Relaxed structures: amorphous Si59B41 oxynitride with 6% N

A learned potential made each cell by melting and quenching, and DFT then relaxed it at 0 K.

A cell of the glass, with its volume free (B16N4O62Si22), relaxed in r2SCAN+rVV10:
104
Lattice="11.4006 0 0 0 11.4006 0 0 0 11.4006" pbc="T T T"
O 8.593 7.865 0.08
B 5.889 7.687 0.185
O 1.932 6.781 0.262
O 5.261 6.504 0.373
B 5.149 10.59 0.362
O 10.926 7.789 0.471
B 9.686 7.271 0.648
O 1.652 9.355 0.588
B 2.35 2.476 0.702
Si 1.039 7.911 1.032
O 3.162 1.448 1.082
O 5.972 8.535 1.259
O 7.492 1.113 1.38
O 2.28 3.586 1.534
N 9.362 6.123 1.493
O 5.005 11.162 1.597
B 10.198 4.981 1.814
O 9.611 3.741 2.005
O 0.159 5.125 1.991
Si 4.061 0.866 2.293
B 10.249 2.635 2.55
Si 1.135 3.957 2.601
O 1.179 7.807 2.617
Si 8.213 0.711 2.763
O 0.197 2.642 2.781
O 6.791 6.656 2.841
Si 8.417 6.651 2.823
Si 5.937 8.05 2.811
O 8.635 10.548 2.828
O 9.592 1.515 2.88
O 8.865 8.226 3.04
O 4.959 1.98 3.085
B 8.093 9.358 3.165
O 3.188 0.092 3.42
O 4.456 7.883 3.396
O 6.772 9.236 3.562
B 1.085 7.428 3.917
O 7.268 1.065 4.006
O 8.934 5.73 4.042
O 1.659 4.362 4.096
Si 5.852 1.695 4.436
O 11.33 6.911 4.412
O 2.156 7.591 4.746
Si 3.687 8.083 4.823
Si 3.625 11.201 4.962
Si 10.163 6.016 5.053
O 3.756 9.63 5.248
O 5.035 0.556 5.265
O 6.172 2.992 5.312
O 10.751 4.539 5.387
Si 0.912 4.102 5.539
O 6.83 7.112 5.82
O 2.469 0.394 5.9
B 5.615 6.466 5.941
O 4.459 7.189 5.918
O 1.036 2.555 6.01
O 5.51 5.114 6.04
B 6.427 4.085 6.069
O 9.509 6.856 6.261
Si 2.237 1.731 6.751
O 3.566 2.697 6.772
O 7.556 4.184 6.844
O 1.469 5.015 6.761
Si 8.085 7.385 6.808
O 8.207 8.98 7.038
B 3.878 3.296 7.97
O 6.596 10.73 8.119
O 9.193 11.243 8.121
Si 8.045 4.915 8.217
O 7.776 6.527 8.16
Si 8.091 10.059 8.225
B 5.331 10.98 8.317
N 1.974 1.279 8.378
Si 1.474 4.659 8.354
O 9.66 4.759 8.384
N 4.099 11.272 8.444
O 5.142 3.158 8.476
O 9.437 2.455 8.556
B 10.278 3.554 8.586
O 2.925 3.982 8.676
N 0.298 3.468 8.83
B 2.822 0.218 8.916
Si 9.576 0.983 9.224
O 1.361 6.053 9.161
Si 0.927 1.99 9.536
O 7.254 4.31 9.487
O 8.372 9.281 9.602
O 2.512 8.416 9.704
O 11.075 0.978 9.827
Si 5.927 3.465 9.869
O 3.84 6.148 9.95
O 2.228 11.024 10.019
Si 2.399 6.852 10.104
O 8.531 0.768 10.426
O 6.514 8.045 10.421
B 7.841 8.403 10.485
O 6.284 2.098 10.622
Si 2.654 9.662 10.749
O 1.636 2.402 10.946
O 5.039 4.333 10.894
B 4.711 5.652 10.864
O 6.264 10.934 11.024
Si 7.15 0.887 11.233
O 4.193 9.785 11.215

A cell of the glass, with its volume free (B14N4O59Si22), relaxed in r2SCAN+rVV10:
99
Lattice="10.8739 0 0 0 10.8739 0 0 0 10.8739" pbc="T T T"
O 8.989 9.165 0.001
O 7.854 4.007 0.148
Si 10.465 9.857 0.104
B 4.175 3.931 0.156
O 6.334 8.901 0.175
O 2.662 7.048 0.619
O 3.393 1.324 0.748
O 10.163 0.435 0.816
O 0.697 8.967 0.892
B 3.631 6.124 0.97
O 7.552 0.191 1.101
N 4.55 3.402 1.465
Si 1.454 7.69 1.511
B 4.111 2.042 1.687
Si 8.233 3.95 1.744
O 0.29 6.588 1.738
Si 8.882 0.822 1.794
O 8.578 2.384 2.033
O 6.863 4.622 2.317
N 4.243 5.997 2.286
O 9.551 4.695 2.362
Si 5.254 4.549 2.609
O 4.324 1.448 2.896
N 2.284 8.114 2.936
Si 10.394 5.936 2.995
O 2.102 0.007 3.23
O 9.148 0.122 3.223
Si 3.703 7.228 3.395
O 4.887 8.341 3.517
O 9.232 6.901 3.619
O 0.027 9.381 3.566
Si 1.634 9.43 3.798
Si 3.185 0.977 3.929
B 9.986 10.299 4.026
O 0.704 5.682 4.116
O 5.304 4.16 4.223
O 2.417 2.317 4.43
O 6.234 10.134 4.434
B 5.498 8.971 4.541
O 3.262 6.457 4.749
O 7.921 3.728 4.754
B 8.723 7.07 4.862
O 6.137 1.817 4.988
O 7.423 7.436 5.077
Si 6.395 3.389 5.187
Si 1.894 5.737 5.24
N 3.92 0.193 5.258
B 9.107 3.474 5.411
O 2.11 9.403 5.36
O 9.952 10.481 5.37
Si 5.615 0.386 5.467
O 9.602 2.214 5.553
B 2.399 2.929 5.646
O 2.282 4.261 5.713
O 5.296 8.489 5.83
O 9.824 4.533 5.856
O 9.472 6.89 5.994
B 3.106 10.117 5.994
Si 9.834 0.847 6.385
Si 6.659 7.876 6.467
B 9.756 5.704 6.57
O 1.475 6.466 6.625
O 2.491 2.218 6.823
O 6.347 3.698 6.774
O 6.036 0.17 7.023
O 0.325 0.856 7.247
O 8.587 0.583 7.348
O 7.545 8.951 7.3
O 3.277 9.904 7.315
O 6.211 6.65 7.39
Si 7.373 10.499 7.774
Si 1.281 1.991 7.881
O 9.974 5.69 7.899
O 0.373 3.309 7.966
B 6.662 4.026 8.07
O 3.647 6.436 8.189
Si 2.028 6.591 8.157
O 7.911 3.777 8.619
Si 5.194 6.166 8.58
O 1.417 7.989 8.669
O 5.697 4.652 8.806
Si 10.867 4.65 8.756
Si 3.868 10.046 8.79
O 5.071 9.003 9.003
O 1.367 5.431 9.105
O 4.332 0.66 9.215
O 1.881 1.594 9.328
B 1.427 9.187 9.294
O 7.327 10.628 9.375
O 0.256 9.892 9.502
O 2.614 9.704 9.76
O 3.899 3.154 9.948
B 8.528 4.01 9.852
O 5.65 6.956 9.938
Si 3.346 1.649 10.028
O 9.886 4.221 9.965
B 5.668 8.299 10.026
O 3.94 5.254 10.844
Si 7.549 9.938 10.821

A cell of the glass, with its volume free (B16N4O62Si22), relaxed in r2SCAN+rVV10:
104
Lattice="11.4099 0 0 0 11.4099 0 0 0 11.4099" pbc="T T T"
B 9.597 0.217 0.006
B 4.734 4.281 0.126
O 5.303 5.507 0.092
O 9.322 4.148 0.363
O 7.129 2.754 0.699
N 3.453 4.022 0.75
Si 8.749 2.729 0.872
O 6.587 7.609 0.904
O 9.065 10.798 0.947
O 1.141 3.385 0.952
O 0.172 7.292 1.11
O 9.046 7.22 1.657
Si 2.364 3.69 2.045
Si 7.625 7.89 2.092
B 8.274 10.681 2.052
Si 10.509 7.085 2.3
O 7.728 9.477 2.333
O 8.97 2.431 2.449
O 7.973 0.28 2.928
O 2.675 2.36 2.932
O 1.971 4.896 3.048
O 10.797 5.629 2.963
B 8.118 1.613 3.161
O 7.136 7.159 3.427
O 10.724 8.195 3.458
Si 0.66 5.307 3.913
O 7.357 2.156 4.145
Si 3.091 1.818 4.413
O 4.704 1.91 4.527
O 2.643 0.261 4.608
O 1.364 9.287 4.585
B 7.072 7.735 4.695
O 0.988 6.645 4.771
Si 0.268 8.117 4.77
O 0.227 4.07 4.862
O 5.981 8.705 4.94
Si 6.11 2.507 5.055
O 6.022 4.125 5.107
N 8.169 8.66 5.249
B 0.805 2.932 5.317
B 6.988 9.496 5.437
N 2.272 2.861 5.531
Si 2.214 10.353 5.452
O 0.002 1.857 5.594
O 6.961 6.494 5.676
O 4.268 5.836 5.996
Si 5.77 5.345 6.094
O 10.77 8.244 6.113
O 3.52 9.632 6.079
O 6.94 10.713 6.069
O 8.988 1.039 6.45
Si 9.234 8.579 6.534
O 6.328 1.965 6.588
O 1.266 10.719 6.691
O 8.958 4.956 6.826
B 3.192 6.132 6.813
B 3.74 8.539 6.845
Si 10.411 1.689 6.863
O 2.854 7.455 6.885
Si 2.787 3.352 7.09
Si 7.856 6.108 7.081
Si 8.122 11.223 7.077
O 4.395 3.105 7.207
O 9.164 9.99 7.331
B 5.25 2.053 7.43
O 10.266 3.147 7.507
N 2.538 5.025 7.538
O 6.482 5.33 7.601
O 8.63 7.416 7.583
O 4.8 8.537 7.713
B 9.44 4.15 7.832
O 11.053 0.783 8.011
O 2.065 2.38 8.149
Si 0.768 11.058 8.165
O 5.01 1.146 8.411
O 7.479 0.181 8.515
O 0.161 9.764 8.917
B 2.44 5.284 8.967
O 1.985 0.208 9.081
O 9.077 4.348 9.127
B 2.207 1.541 9.226
Si 6.067 0.26 9.297
Si 4.896 8.738 9.318
O 3.142 6.376 9.425
O 5.486 10.211 9.638
O 1.808 4.475 9.873
B 2.597 7.537 9.911
O 5.853 7.562 9.854
O 3.403 8.64 9.983
B 10.751 9.86 10.011
O 1.288 7.56 10.227
O 10.453 6.117 10.431
O 10.371 11.104 10.423
O 2.47 2.022 10.468
Si 9.161 5.162 10.52
O 7.774 5.969 10.609
O 6.33 1.08 10.662
O 10.377 8.725 10.659
O 5.259 3.223 10.788
Si 11.277 7.408 10.938
Si 2.185 3.481 11.095
Si 6.38 6.632 11.06
B 6.231 2.346 11.163
O 9.408 1.567 11.375

A cell of the glass, with its volume free (B15N3O60Si21), relaxed in r2SCAN+rVV10:
99
Lattice="11.0433 0 0 0 11.0433 0 0 0 11.0433" pbc="T T T"
O 5.854 2.089 0.145
B 9.887 1.83 0.34
O 10.107 5.037 0.317
O 7.684 9.026 0.268
B 4.707 7.576 0.54
O 5.348 8.765 0.472
B 10.955 10.828 0.472
O 8.551 1.77 0.613
Si 2.883 3.196 0.714
B 6.498 9.412 0.805
O 0.788 9.905 0.924
O 10.74 1.002 1.041
B 5.548 3.003 1.135
O 2.603 1.731 1.326
O 4.357 3.628 1.26
O 1.77 4.244 1.28
O 9.21 7.205 1.31
O 2.097 8.153 1.644
B 1.877 9.501 1.612
O 6.377 10.479 1.648
Si 9.542 5.662 1.691
O 4.405 7.026 1.768
O 6.634 3.293 1.93
O 2.789 10.32 2.212
O 8.202 5.016 2.341
B 6.962 4.48 2.529
Si 3.074 7.312 2.638
Si 2.816 0.829 2.652
Si 1.227 4.802 2.721
O 10.77 5.432 2.695
B 7.151 10.927 2.675
O 8.423 10.434 2.841
O 4.258 1.178 3.3
O 5.99 5.023 3.308
N 2.274 5.963 3.328
O 6.634 0.766 3.574
O 1.57 1.048 3.671
B 5.477 1.449 3.845
O 1.164 3.599 3.783
O 10.372 9.589 3.877
B 9.245 10.38 3.924
O 3.117 8.029 4.148
Si 0.788 2.214 4.472
O 10.202 2.075 4.612
O 5.618 2.482 4.737
Si 2.011 6.935 4.74
Si 5.841 5.444 4.841
O 0.477 7.418 4.766
O 6.295 7.001 4.882
O 8.877 7.867 5.048
Si 10.382 8.491 5.082
O 8.949 10.954 5.134
O 4.364 5.158 5.473
Si 9.381 1.309 5.824
Si 7.465 7.661 5.792
N 6.872 4.551 5.885
O 1.349 2.213 5.993
Si 6.538 2.876 6.014
O 2.285 6.375 6.234
O 6.85 9.057 6.305
N 7.923 1.92 6.465
O 10.642 9.089 6.567
Si 3.495 5.456 6.82
O 1.905 9.595 6.891
O 4.29 9.788 6.927
O 7.698 6.602 7.004
O 10.488 1.219 7.054
B 0.681 1.846 7.126
B 7.196 5.328 7.063
O 5.732 2.384 7.375
B 0.642 9.348 7.407
B 3.113 9.303 7.467
Si 5.831 9.563 7.451
O 2.895 4.199 7.64
Si 6.968 1.408 7.844
O 4.421 6.298 7.848
O 6.472 10.929 7.989
O 1.27 2.161 8.319
O 6.925 4.83 8.298
O 5.751 8.437 8.629
O 3.142 8.462 8.56
O 0.427 9.433 8.739
Si 2.032 3.507 8.828
Si 4.431 7.524 8.903
O 9.387 4.737 8.958
O 7.646 1.765 9.246
O 0.883 4.543 9.347
Si 7.91 5.103 9.54
B 10.477 9.366 9.666
O 9.774 8.22 9.898
Si 10.5 4.237 10.027
O 2.905 3.154 10.143
O 7.784 6.566 10.218
O 10.411 2.674 10.444
O 4.338 6.95 10.418
O 10.222 10.502 10.403
O 7.512 4.006 10.645
Si 7.389 2.388 10.703
Si 8.616 7.768 10.944

A cell of the glass, with its volume free (B14N4O57Si21), relaxed in r2SCAN+rVV10:
96
Lattice="11.2045 0 0 0 11.2045 0 0 0 11.2045" pbc="T T T"
O 3.644 7.166 0.209
O 10.299 4.415 0.614
O 7.702 3.824 0.664
Si 1.236 1.352 0.937
O 5.669 5.534 0.9
O 2.717 1.999 0.984
O 5.263 2.896 1.041
O 8.053 8.152 1.118
O 4.638 0.231 1.219
Si 6.292 4.12 1.378
O 10.342 6.868 1.362
O 1.61 8.427 1.517
O 1.266 11.015 1.461
Si 4.219 1.766 1.554
Si 3.148 7.91 1.557
O 10.323 9.412 1.694
Si 10.73 5.37 1.824
O 4.094 9.183 1.757
O 0.141 2.154 1.854
Si 9.438 8.071 1.94
B 4.74 10.339 2.046
Si 0.687 9.638 2.064
O 1.078 5.327 2.285
O 3.251 6.778 2.721
B 10.803 1.768 3.047
O 6.579 4.312 2.956
O 4.2 1.848 3.169
O 9.85 5.104 3.181
O 5.511 10.352 3.16
O 3.111 4.103 3.265
Si 2.37 5.536 3.253
O 9.507 2.055 3.366
N 9.19 7.733 3.639
O 0.673 9.686 3.704
O 0.399 1.087 3.908
O 7.378 0.681 4.09
Si 3.8 3.007 4.227
Si 9.788 6.233 4.34
Si 6.099 10.989 4.496
Si 8.468 1.763 4.588
Si 6.543 4.177 4.564
Si 1.001 10.976 4.622
B 9.142 8.574 4.746
O 2.614 11.025 4.67
O 2.192 5.777 4.856
O 0.043 6.609 4.896
O 7.719 3.14 4.994
O 5.08 3.629 4.955
O 5.052 0.675 5.343
O 2.987 2.274 5.447
N 6.61 5.594 5.54
O 6.475 9.769 5.48
O 9.013 5.674 5.622
B 1.073 6.034 5.578
Si 3.478 0.739 5.696
O 9.211 1.113 5.876
N 9.229 9.08 5.905
O 4.746 7.162 6.077
O 0.376 11.103 6.121
O 0.088 2.701 6.313
B 7.822 5.792 6.284
B 5.414 5.967 6.303
Si 10.665 1.16 6.591
B 6.336 9.53 6.821
O 1.061 5.697 6.891
O 3.198 8.848 6.856
B 3.848 7.642 7.018
O 3.311 0.033 7.149
B 8.7 9.303 7.184
B 3.886 9.981 7.198
O 5.063 5.208 7.39
O 7.381 9.025 7.522
O 5.207 9.832 7.53
O 7.826 6.046 7.63
B 11.174 2.908 7.689
B 0.118 5.357 7.814
N 10.707 1.635 8.241
O 3.678 6.969 8.196
O 9.444 9.861 8.202
O 0.123 4.08 8.346
O 10.393 6.243 8.258
B 4.479 5.871 8.435
Si 8.897 6.003 8.855
B 9.076 10.149 9.498
O 8.767 4.595 9.614
O 4.805 5.533 9.7
Si 10.481 1.279 9.884
O 8.598 7.161 9.918
O 7.983 9.636 10.155
O 9.882 11.014 10.167
O 0.713 1.414 10.626
O 9.42 2.285 10.578
O 6.104 7.702 10.628
Si 7.647 8.173 10.737
Si 9.048 3.784 10.985
Si 5.054 6.504 10.974

A cell of the glass, with its volume free (B16N4O62Si22), relaxed in r2SCAN+rVV10:
104
Lattice="11.2278 0 0 0 11.2278 0 0 0 11.2278" pbc="T T T"
Si 0.88 0.918 0.021
Si 9.478 2.386 0.272
Si 4.904 5.286 0.31
N 2.152 8.176 0.45
O 10.791 1.553 0.721
B 3.105 7.142 0.806
B 10.141 4.726 1.061
O 1.893 0.682 1.252
O 8.293 2.407 1.34
O 11.004 9.189 1.291
O 9.078 5.413 1.548
O 0.16 4.762 1.687
Si 1.258 8.753 1.813
N 5.058 5.235 2.007
B 7.216 2.14 2.131
O 3.647 7.255 2.066
O 6.216 3.067 2.189
B 1.673 0.122 2.482
B 4.736 6.569 2.537
B 0.347 3.879 2.69
O 8.083 7.538 2.691
O 1.855 10.009 2.66
O 7.173 0.925 2.763
B 5.433 4.035 2.752
O 0.986 7.569 2.873
Si 8.764 6.089 2.977
O 10.598 2.927 3.061
O 5.526 7.277 3.385
O 1.244 0.871 3.547
O 1.471 3.602 3.476
O 6.797 9.652 3.601
Si 6.907 8.057 3.703
O 10.142 6.19 3.825
O 7.709 5.241 3.905
Si 7.476 11.095 3.927
Si 0.587 2.27 3.987
O 4.893 3.844 3.993
O 9.105 10.869 4.123
Si 0.056 7.28 4.156
O 10.484 8.605 4.646
O 3.193 5.726 4.962
O 6.72 0.435 5.242
O 7.311 7.487 5.183
Si 4.411 4.692 5.282
O 1.021 6.686 5.299
Si 9.861 9.948 5.269
Si 7.235 5.863 5.361
O 0.147 2.167 5.524
B 2.321 6.494 5.686
O 5.746 5.451 5.789
N 11.169 10.697 6.161
O 8.618 9.749 6.328
B 6.022 0.617 6.403
O 4.814 1.243 6.42
O 3.869 3.685 6.402
O 8.267 5.313 6.453
O 9.153 1.103 6.646
Si 10.792 1.097 6.602
O 2.72 7.07 6.856
B 0.758 9.728 6.902
O 2.135 9.714 6.952
Si 4.044 2.359 7.295
Si 8.344 11.044 7.278
N 6.695 0.198 7.615
O 0.141 8.689 7.553
O 2.564 1.894 7.709
Si 2.914 8.447 7.659
O 4.516 8.719 7.655
Si 8.946 5.569 7.879
O 9.414 7.111 7.999
O 0.067 1.568 8.057
O 10.221 4.581 8.051
B 0.233 4.957 8.516
Si 1.34 2.373 8.641
O 1.203 3.997 8.636
O 6.309 7.417 8.564
Si 10.808 7.634 8.626
O 4.838 2.693 8.673
O 5.312 4.994 8.732
B 5.364 8.391 8.692
O 9.034 10.687 8.698
O 0.487 6.276 8.829
B 6.114 0.163 8.944
O 7.882 5.318 9.065
O 4.756 0.053 9.171
O 2.417 8.227 9.209
Si 6.45 6 9.323
B 4.964 3.837 9.389
O 5.206 9.058 9.877
B 4.363 10.183 9.863
O 10.568 8.379 10.04
O 6.885 0.105 10.073
Si 8.498 0.099 10.078
O 8.952 1.649 10.163
O 1.55 1.901 10.172
B 2.528 8.839 10.431
O 3.146 10.085 10.455
O 0.409 10.749 10.528
O 4.783 3.855 10.755
O 6.183 6.096 10.917
Si 10.549 9.639 11.046
O 9.954 3.911 11.205
O 3.576 6.193 11.174
O 9.098 10.355 11.219
